Relaxed point defects in La2Zr4LuS10 (Cm)

Each is one defect in a periodic cell, named by the atoms that it adds and removes. Nearby atoms may have rearranged, and its site needn't be the most stable one. Unless it was free, the lattice is the bulk crystal's, which may come from another functional.

One interstitial He atom (HeLa10Lu5S50Zr20), relaxed in r2SCAN with the lattice free:
86
Lattice="-0.72 0 15.6721 6.8981 9.4444 -15.6618 -6.8981 9.4444 15.6618" pbc="T T T"
S 4.837 9.444 -8.34
La 3.539 5.667 -5.495
La 3.539 9.444 -5.495
La 3.532 13.224 -5.505
S 2.046 3.772 -3.818
S 2.035 7.555 -3.813
S 2.046 11.339 -3.818
S 2.041 15.112 -3.81
S 4.788 9.445 -2.546
Zr 3.182 11.379 -1.464
Zr 3.155 7.555 -1.45
S 1.548 5.619 -0.692
S 1.548 9.492 -0.692
S 1.509 13.232 -0.67
S 4.598 7.555 0.676
S 4.601 11.329 0.68
Zr 2.939 5.672 1.352
Zr 2.939 9.439 1.352
Zr 2.921 13.194 1.358
S 1.43 3.786 2.535
S 1.434 7.555 2.532
S 1.43 11.325 2.535
S 1.436 15.11 2.538
Lu -0.371 1.89 2.968
Lu -0.373 5.666 2.978
Lu -0.373 9.445 2.978
Lu -0.371 13.221 2.968
Lu -0.372 17 2.962
S 4.1 9.444 3.776
S 0.521 1.892 5.49
S 0.525 5.667 5.492
S 0.525 9.444 5.492
S 0.521 13.219 5.49
S 0.517 17 5.489
La 2.681 7.555 5.568
La 2.682 11.333 5.568
S -2.066 3.78 7.319
S -2.061 7.555 7.322
S -2.066 11.331 7.319
S -2.062 15.111 7.322
Zr -0.348 1.897 7.872
Zr -0.347 5.659 7.873
Zr -0.347 9.452 7.873
Zr -0.348 13.214 7.872
Zr -0.348 17 7.872
S 1.388 3.779 8.39
S 1.383 7.555 8.389
S 1.388 11.332 8.39
S 1.383 15.112 8.387
S -1.194 5.665 10.25
La -3.363 7.555 10.16
S -1.194 9.446 10.25
La -3.366 11.332 10.157
S -1.194 1.892 10.25
S -1.194 13.219 10.25
S -1.19 17 10.252
S -4.857 9.443 11.852
Zr -0.244 1.895 12.77
Zr -0.237 5.654 12.763
Zr -0.237 9.457 12.763
Zr -0.244 13.215 12.77
Zr -0.24 17 12.775
S -2.103 3.79 13.117
S -2.102 7.555 13.114
S -2.103 11.321 13.117
S -2.11 15.111 13.116
Zr -3.73 5.675 14.21
Zr -3.73 9.436 14.21
Zr -3.716 13.177 14.198
S -5.383 7.555 14.993
S -5.389 11.323 14.992
He -0.728 7.555 15.68
S -2.297 13.226 16.342
S -2.326 5.624 16.362
S -2.326 9.487 16.362
Zr -3.959 7.555 17.012
Zr -3.977 11.362 17.02
S -5.463 9.445 18.199
S -2.801 3.774 19.443
S -2.8 7.555 19.441
S -2.801 11.337 19.443
S -2.798 15.112 19.437
La -4.224 5.667 21.225
La -4.224 9.444 21.225
La -4.216 13.223 21.23
S -5.515 9.444 24.049
